Relaxed structures from a DFT study of gaseous (CH2SiCl2)2; name: 1,1,3,3-tetrachloro-1,3-disilacyclobutane

They can include metastable forms and fragments. An ion may have rearranged or come apart. Learned potentials proposed many of the starting structures.

The neutral form of the molecule with SMILES Cl[Si]1(Cl)C[Si](Cl)(Cl)C1 (2 C, 4 Cl, 4 H and 2 Si atoms, singlet), relaxed in ωB97X-D3(BJ):
12
pbc="F F F"
Cl -2.963 -0.029 -0.286
Si -1.051 0.68 -0.282
Cl -1.062 2.653 -0.8
C 0.126 -0.349 -1.314
Si 1.055 -0.674 0.281
Cl 1.107 -2.645 0.803
Cl 2.953 0.072 0.274
C -0.134 0.338 1.315
H 0.685 0.207 -2.066
H -0.321 -1.233 -1.768
H 0.303 1.216 1.792
H -0.699 -0.235 2.05

The cation of the molecule with SMILES Cl[Si]1(Cl)C[Si](Cl)(Cl)C1 (2 C, 4 Cl, 4 H and 2 Si atoms, charge +1, doublet), relaxed in ωB97X-D3(BJ):
12
pbc="F F F"
Cl -2.713 -0.394 -0.681
Si -1.032 0.648 -0.434
Cl -1.276 2.605 -0.153
C 0.434 0.084 -1.403
Si 1.075 -0.708 0.135
Cl 0.84 -2.681 0.283
Cl 2.749 0.013 0.939
C -0.357 0.025 1.373
H 1.059 0.908 -1.753
H 0.213 -0.603 -2.22
H -0.022 0.821 2.036
H -0.971 -0.718 1.879

The anion of the molecule with SMILES Cl[Si]1(Cl)C[Si](Cl)(Cl)C1 (2 C, 4 Cl, 4 H and 2 Si atoms, charge -1, doublet), relaxed in ωB97X-D3(BJ):
12
pbc="F F F"
Cl -2.874 -0.109 -0.143
Si -0.911 0.571 -0.201
Cl -1.062 2.576 -0.728
C 0.187 -0.411 -1.315
Si 1.233 -0.774 0.273
Cl 0.244 -2.78 0.73
Cl 2.743 0.901 -0.068
C 0.027 0.278 1.362
H 0.714 0.174 -2.066
H -0.277 -1.294 -1.75
H 0.483 1.168 1.792
H -0.508 -0.299 2.114

The neutral form of the molecule with SMILES Cl[Si]1C[Si](Cl)(Cl)C1 (2 C, 3 Cl, 4 H and 2 Si atoms, doublet), relaxed in ωB97X-D3(BJ):
11
pbc="F F F"
Cl 2.786 0.827 -0.417
Si 1.406 -0.673 -0.116
C 0.295 -0.232 1.362
Si -0.933 0.362 0.085
Cl -2.853 -0.276 0.376
Cl -0.928 2.393 -0.091
C -0.039 -0.462 -1.334
H -0.068 -1.121 1.883
H 0.684 0.486 2.082
H -0.499 -1.419 -1.594
H 0.15 0.116 -2.236

The cation of the molecule with SMILES Cl[Si]1C[Si](Cl)(Cl)C1 (2 C, 3 Cl, 4 H and 2 Si atoms, charge +1, singlet), relaxed in ωB97X-D3(BJ):
11
pbc="F F F"
Cl 2.769 1.438 -0.468
Si 1.029 0.561 -0.176
C 0.282 -0.23 1.347
Si -1.16 -0.188 0.154
Cl -3.076 -0.566 0.415
Cl -0.704 2 -0.12
C -0.027 -0.497 -1.304
H 0.657 -1.238 1.543
H 0.22 0.355 2.262
H 0.317 -1.533 -1.377
H -0.309 -0.102 -2.277

The anion of the molecule with SMILES Cl[Si]1C[Si](Cl)(Cl)C1 (2 C, 3 Cl, 4 H and 2 Si atoms, charge -1, singlet), relaxed in ωB97X-D3(BJ):
11
pbc="F F F"
Cl 2.564 0.968 -0.396
Si 1.483 -0.948 -0.095
C 0.299 -0.243 1.369
Si -0.843 0.355 0.071
Cl -2.846 -0.252 0.366
Cl -0.976 2.425 -0.102
C -0.029 -0.485 -1.336
H -0.115 -1.055 1.972
H 0.767 0.497 2.017
H -0.558 -1.382 -1.67
H 0.255 0.119 -2.197

The neutral form of the molecule with SMILES Cl[Si]1(Cl)[CH][Si](Cl)(Cl)C1 (2 C, 4 Cl, 3 H and 2 Si atoms, doublet), relaxed in ωB97X-D3(BJ):
11
pbc="F F F"
Cl -2.478 1.346 1.009
Si -1.3 0.086 -0.078
Cl -2.503 -1.166 -1.147
C -0.027 0.944 -1.099
Si 1.295 0.094 -0.135
Cl 2.511 1.363 0.898
Cl 2.458 -1.15 -1.256
C 0.023 -0.785 0.923
H -0.048 1.647 -1.92
H 0.025 -1.871 0.828
H 0.045 -0.509 1.977

The cation of the molecule with SMILES Cl[Si]1(Cl)[CH][Si](Cl)(Cl)C1 (2 C, 4 Cl, 3 H and 2 Si atoms, charge +1, singlet), relaxed in ωB97X-D3(BJ):
11
pbc="F F F"
Cl -2.099 1.517 1.355
Si -1.231 0.222 0.107
Cl -2.491 -0.724 -1.132
C 0.158 0.947 -0.989
Si 1.258 -0.34 -0.289
Cl 1.307 1.791 0.265
Cl 2.975 -1.048 -0.936
C 0.01 -0.993 0.884
H 0.132 1.523 -1.905
H -0.265 -2.034 0.699
H 0.244 -0.861 1.941

The anion of the molecule with SMILES Cl[Si]1(Cl)[CH][Si](Cl)(Cl)C1 (2 C, 4 Cl, 3 H and 2 Si atoms, charge -1, singlet), relaxed in ωB97X-D3(BJ):
11
pbc="F F F"
Cl -2.575 1.269 1.038
Si -1.236 0.14 -0.141
Cl -2.614 -1.175 -1.051
C -0.03 0.958 -1.12
Si 1.227 0.15 -0.198
Cl 2.609 1.29 0.919
Cl 2.573 -1.153 -1.171
C 0.024 -0.777 0.907
H -0.052 1.66 -1.94
H 0.026 -1.861 0.795
H 0.047 -0.501 1.961
